Relaxed crystal structures

Bi2Te3 (C2/m), relaxed in r2SCAN+D4:
{"group": "C2/m", "cell": {"a": 15.804, "b": 4.329, "c": 10.333, "beta": 94.68}, "sites": [["Bi", "4i", 0.022, 0, 0.2887], ["Bi", "4i", 0.2331, 0, 0.6908], ["Te", "4i", 0.1731, 0, 0.14], ["Te", "4i", 0.364, 0, 0.5044], ["Te", "4i", 0.4288, 0, 0.1406]]}

BiSiTe3 (R-3), relaxed in r2SCAN+D4:
{"group": "R-3", "cell": {"a": 7.312, "c": 22.043}, "sites": [["Bi", "6c", 0, 0, 0.167], ["Si", "6c", 0, 0, 0.4476], ["Te", "18f", 0.0018, 0.3264, 0.5901]]}

LiBiTe2 (R-3m), relaxed in r2SCAN+D4:
{"group": "R-3m", "cell": {"a": 4.378, "c": 21.262}, "sites": [["Li", "3a", 0, 0, 0], ["Bi", "3b", 0, 0, 0.5], ["Te", "6c", 0, 0, 0.2542]]}

BiAlTe3 (P63mc), relaxed in r2SCAN+D4:
{"group": "P6_3mc", "cell": {"a": 4.289, "c": 21.754}, "sites": [["Bi", "2a", 0, 0, 0], ["Te", "2b", "1/3", "2/3", 0.0918], ["Al", "2b", "1/3", "2/3", 0.2085], ["Te", "2a", 0, 0, 0.2605], ["Te", "2b", "1/3", "2/3", 0.4185]]}

AgBiTe2 (Fdd2), relaxed in r2SCAN+D4:
{"group": "Fdd2", "cell": {"a": 8.827, "b": 12.211, "c": 8.963}, "sites": [["Ag", "8a", 0, 0, 0], ["Bi", "8a", 0, 0, 0.4739], ["Te", "16b", 0.0059, 0.2428, 0.9471]]}

LiBiTe2 (Fdd2), relaxed in r2SCAN+D4:
{"group": "Fdd2", "cell": {"a": 8.729, "b": 12.413, "c": 8.911}, "sites": [["Li", "8a", 0, 0, 0.028], ["Bi", "8a", 0, 0, 0.5444], ["Te", "16b", -0.0042, 0.2475, 0.0116]]}

LiBiTe2 (Pmn21), relaxed in r2SCAN+D4:
{"group": "Pmn2_1", "cell": {"a": 4.452, "b": 12.806, "c": 4.622}, "sites": [["Li", "2a", 0, 0.0056, 0.5], ["Te", "2a", 0, 0.1163, 0.0007], ["Bi", "2a", 0, 0.339, -0.0025], ["Te", "2a", 0, 0.6188, 0.9212]]}

Li2Bi2SiTe5 (P1), relaxed in r2SCAN+D4:
{"group": "P1", "cell": {"a": 7.468, "b": 7.765, "c": 6.166, "alpha": 64.37, "beta": 65.51, "gamma": 80.53}, "sites": [["Si", "1a", 0.066, 0.978, 0.043], ["Bi", "1a", 0.2703, 0.5568, 0.6168], ["Bi", "1a", 0.853, 0.3691, 0.4368], ["Li", "1a", 0.4233, 0.1562, 0.2485], ["Li", "1a", 0.6612, 0.7905, 0.8028], ["Te", "1a", 0.053, -0.0606, 0.5016], ["Te", "1a", 0.2699, 0.5381, 0.1152], ["Te", "1a", 0.8483, 0.3029, 0.9587], ["Te", "1a", 0.4322, 0.1327, 0.7341], ["Te", "1a", 0.6692, 0.7489, 0.3058]]}

Bi2ZnTe4 (C2), relaxed in r2SCAN+D4:
{"group": "C2", "cell": {"a": 8.613, "b": 9.843, "c": 7.047, "beta": 127.54}, "sites": [["Zn", "2a", 0, 0.11, 0], ["Bi", "2a", 0, 0.5779, 0], ["Bi", "2b", 0, 0.3237, 0.5], ["Te", "4c", 0.2004, -0.0007, 0.449], ["Te", "4c", 0.2687, 0.2715, 0.0494]]}

LiBiTe2 (Fdd2), relaxed in r2SCAN:
{"group": "Fdd2", "cell": {"a": 8.772, "b": 12.474, "c": 9.004}, "sites": [["Li", "8a", 0, 0, 0], ["Bi", "8a", 0, 0, 0.4846], ["Te", "16b", 0.0031, 0.2485, 0.02]]}

LiBiTe2 (P4mm), relaxed in r2SCAN+D4:
{"group": "P4mm", "cell": {"a": 4.347, "c": 6.525}, "sites": [["Li", "1a", 0, 0, 0], ["Bi", "1b", 0.5, 0.5, 0.4513], ["Te", "1a", 0, 0, 0.5487], ["Te", "1b", 0.5, 0.5, 0.0202]]}

LiBiTe2 (P4mm), relaxed in r2SCAN:
{"group": "P4mm", "cell": {"a": 4.363, "c": 6.606}, "sites": [["Li", "1a", 0, 0, 0], ["Bi", "1b", 0.5, 0.5, 0.453], ["Te", "1a", 0, 0, 0.5517], ["Te", "1b", 0.5, 0.5, 0.0268]]}

LiBiTe2 (Cm), relaxed in r2SCAN+D4:
{"group": "Cm", "cell": {"a": 6.297, "b": 18.625, "c": 6.216, "beta": 88.53}, "sites": [["Bi", "2a", 0.06, 0, 0.028], ["Bi", "4b", 0.0585, 0.1714, 0.5433], ["Li", "2a", 0.5358, 0, 0.5285], ["Li", "4b", 0.5383, 0.155, 0.0184], ["Te", "2a", 1.0046, 0, 0.5115], ["Te", "2a", 0.517, 0, 0.0092], ["Te", "4b", 1.0097, 0.1686, 0.0129], ["Te", "4b", 0.5247, 0.1649, 0.504]]}
